Relaxed structures from a DFT study of one Ti atom on free-standing monolayer 1T-PtS2 with two S vacancies, one in each face and as close as they can be

They can include metastable forms and reference structures, such as a clean host or a free molecule. Learned potentials proposed many of the starting structures, and made any amorphous part.

A slab (Pt16S30Ti, net moment 2 μB), relaxed in r2SCAN+rVV10:
47
Lattice="14.0943 0 0 -7.0471 12.206 0 0 0 16" pbc="T T F"
S 4.583 2.648 6.672
S 11.323 2.586 6.702
S 7.899 8.517 6.702
S 0.888 8.652 6.737
S 0.835 2.453 6.783
S 7.947 2.536 6.811
S -0.892 5.58 6.751
S 2.646 5.592 6.78
S 6.168 5.618 6.811
S 9.697 5.601 6.801
S -2.662 8.647 6.751
S 4.446 8.698 6.81
S -4.507 11.705 6.783
S -0.883 11.705 6.78
S 2.706 11.71 6.81
Pt 2.66 1.538 7.97
Pt 6.18 1.533 8.037
Pt 0.866 4.55 7.99
Pt 4.416 4.589 8.036
Pt 7.934 4.583 8.037
Pt 11.45 4.566 8.023
Pt -0.884 7.629 7.984
Pt 2.652 7.644 8.008
Pt 9.677 7.637 8.024
Pt -2.676 10.684 7.99
Pt 0.897 10.684 8.008
Pt 13.206 1.441 8.083
Pt 9.697 1.524 8.069
Pt 6.167 7.639 8.069
Pt 4.445 10.706 8.11
Pt 7.849 10.72 8.084
S -0.88 3.531 9.236
S 0.871 6.602 9.23
S -4.431 9.681 9.237
S -0.896 9.663 9.23
Ti 0.933 0.541 9.29
S 4.376 0.508 9.253
S 7.93 0.482 9.307
S 11.473 0.499 9.328
S 2.626 3.539 9.253
S 6.171 3.565 9.282
S 9.696 3.566 9.293
S -2.622 6.626 9.275
S 4.381 6.63 9.307
S 7.934 6.617 9.293
S 2.629 9.657 9.253
S 6.166 9.69 9.328

A slab (Pt16S30Ti, net moment 2 μB), relaxed in r2SCAN+rVV10:
47
Lattice="14.0943 0 0 -7.0471 12.206 0 0 0 16" pbc="T T F"
S 11.41 2.49 6.597
S 0.931 2.573 6.659
S 4.578 2.646 6.652
S -0.849 5.582 6.731
S 2.66 5.597 6.726
S 6.201 5.622 6.731
S 9.766 5.558 6.735
S 7.911 8.642 6.676
S -2.649 8.677 6.687
S 0.876 8.667 6.705
S -0.883 11.73 6.736
S -4.514 11.786 6.725
S 7.978 2.526 6.77
S 4.429 8.713 6.752
S 2.673 11.703 6.757
Pt 12.904 0.465 7.01
Pt -0.889 7.649 7.947
Pt 2.656 7.648 7.949
Pt -4.413 7.655 7.921
Pt -2.701 10.725 7.925
Pt 6.184 1.545 7.999
Pt 9.732 1.534 8.001
Pt 2.616 1.56 7.967
Pt -2.587 4.529 7.976
Pt 0.916 4.603 7.998
Pt 4.443 4.604 7.979
Pt 7.967 4.591 7.973
Pt 6.193 7.682 7.98
Pt 0.878 10.693 7.975
Pt 7.808 10.867 7.95
Pt 4.412 10.691 8.064
Ti 0.08 1.615 8.564
S -4.489 9.73 9.124
S 4.345 0.545 9.184
S 11.602 0.558 9.172
S 2.684 3.581 9.244
S 6.202 3.594 9.227
S 9.735 3.561 9.226
S -2.65 6.615 9.179
S 0.891 6.647 9.202
S 7.953 6.64 9.199
S 4.418 6.656 9.224
S 2.609 9.642 9.227
S -0.922 9.685 9.185
S 6.199 9.743 9.222
S 7.951 0.504 9.26
S -0.801 3.662 9.403

A slab (Pt16S30Ti, net moment 2 μB), relaxed in r2SCAN+rVV10:
47
Lattice="14.0943 0 0 -7.0471 12.206 0 0 0 16" pbc="T T F"
S 11.28 2.701 6.559
Pt 6.183 12 6.721
S 0.828 2.452 6.821
S 4.465 2.61 6.806
S 7.923 2.589 6.825
S -0.885 5.625 6.796
S 2.612 5.574 6.829
S 6.146 5.648 6.842
S 9.668 5.646 6.811
S -2.639 8.677 6.803
S 0.883 8.684 6.803
S 4.43 8.735 6.849
S 7.91 8.686 6.839
S -4.423 11.726 6.818
S -0.865 11.741 6.812
S 2.69 11.743 6.817
Ti 12.895 1.835 7.931
Pt 2.61 1.486 8.033
Pt 9.719 1.584 8.045
Pt -2.659 4.62 8.037
Pt 2.65 7.65 8.038
Pt -2.635 10.713 8.043
Pt 6.166 1.558 8.08
Pt 0.844 4.563 8.061
Pt 4.375 4.588 8.093
Pt 7.909 4.628 8.075
Pt -4.412 7.681 8.063
Pt -0.874 7.66 8.052
Pt 6.171 7.71 8.104
Pt 0.907 10.72 8.051
Pt 4.425 10.749 8.113
Pt -6.115 10.779 8.085
S 4.37 0.538 9.283
S 7.979 0.557 9.293
S 2.594 3.518 9.305
S 6.158 3.598 9.33
S 9.682 3.611 9.303
S -2.643 6.634 9.29
S 0.89 6.622 9.281
S 4.391 6.652 9.318
S 7.927 6.663 9.327
S -4.383 9.716 9.304
S -0.859 9.693 9.3
S 2.631 9.667 9.314
S 6.209 9.788 9.33
S 11.461 0.547 9.391
S -0.926 3.684 9.441

A slab (Pt16S30Ti, net moment 2 μB), relaxed in r2SCAN+rVV10:
47
Lattice="14.0943 0 0 -7.0471 12.206 0 0 0 16" pbc="T T F"
S 0.876 2.519 6.672
S 4.414 2.551 6.748
S -0.891 5.591 6.709
S 2.661 5.578 6.696
S 9.665 5.581 6.725
S -2.652 8.641 6.707
S 0.871 8.643 6.721
S 4.416 8.669 6.749
S -4.429 11.709 6.669
S -0.886 11.726 6.694
S 2.668 11.699 6.749
Ti 6.102 11.667 6.71
S 7.939 2.545 6.771
S 11.474 2.526 6.764
S 6.171 5.606 6.771
S 7.923 8.675 6.762
Pt -0.807 1.488 7.915
Pt 2.598 1.502 7.889
Pt 0.875 4.568 7.934
Pt -2.655 10.684 7.931
Pt -6.165 10.767 7.911
Pt 6.146 1.524 7.993
Pt 9.719 1.524 8.011
Pt -2.635 4.571 7.978
Pt 4.391 4.564 7.994
Pt 7.927 4.579 8.016
Pt -4.407 7.642 7.976
Pt -0.892 7.625 7.965
Pt 2.626 7.619 7.967
Pt 6.177 7.658 8.01
Pt 0.862 10.675 7.966
Pt 4.381 10.669 8.036
S 4.336 0.498 9.189
S 7.925 0.503 9.222
S 11.551 0.505 9.218
S 2.597 3.508 9.191
S 9.704 3.561 9.249
S -2.656 6.607 9.2
S 0.874 6.59 9.192
S 4.397 6.616 9.222
S 7.934 6.628 9.249
S -0.906 9.672 9.191
S 6.211 9.756 9.216
S 6.155 3.556 9.264
S -0.857 3.691 9.3
S -4.283 9.623 9.296
S 2.46 9.56 9.331

A slab (Pt16S30Ti), relaxed in r2SCAN+rVV10:
47
Lattice="14.0943 0 0 -7.0471 12.206 0 0 0 16" pbc="T T F"
S 11.318 2.698 6.559
Pt 6.218 11.998 6.719
S 0.867 2.449 6.817
S 4.504 2.609 6.804
S 7.961 2.586 6.825
S -0.848 5.622 6.795
S 2.649 5.572 6.828
S 6.183 5.645 6.842
S 9.705 5.643 6.81
S -2.602 8.675 6.801
S 0.92 8.681 6.802
S 4.466 8.733 6.848
S 7.946 8.684 6.837
S -4.387 11.724 6.816
S -0.828 11.739 6.812
S 2.727 11.741 6.817
Ti 12.935 1.835 7.931
Pt 2.647 1.483 8.032
Pt 9.757 1.581 8.044
Pt -2.623 4.618 8.036
Pt 2.686 7.648 8.037
Pt -2.598 10.711 8.041
Pt 6.203 1.556 8.08
Pt 0.88 4.56 8.06
Pt 4.412 4.585 8.092
Pt 7.946 4.626 8.075
Pt -4.375 7.679 8.06
Pt -0.837 7.657 8.051
Pt 6.208 7.708 8.103
Pt 0.944 10.717 8.05
Pt 4.461 10.746 8.113
Pt -6.078 10.776 8.082
S 4.407 0.536 9.282
S 8.017 0.555 9.292
S 2.63 3.515 9.304
S 6.195 3.595 9.33
S 9.719 3.609 9.302
S -2.607 6.632 9.288
S 0.926 6.618 9.28
S 4.428 6.649 9.317
S 7.964 6.662 9.326
S -4.346 9.714 9.302
S -0.823 9.691 9.298
S 2.667 9.664 9.314
S 6.246 9.786 9.328
S 11.5 0.544 9.39
S -0.889 3.683 9.441
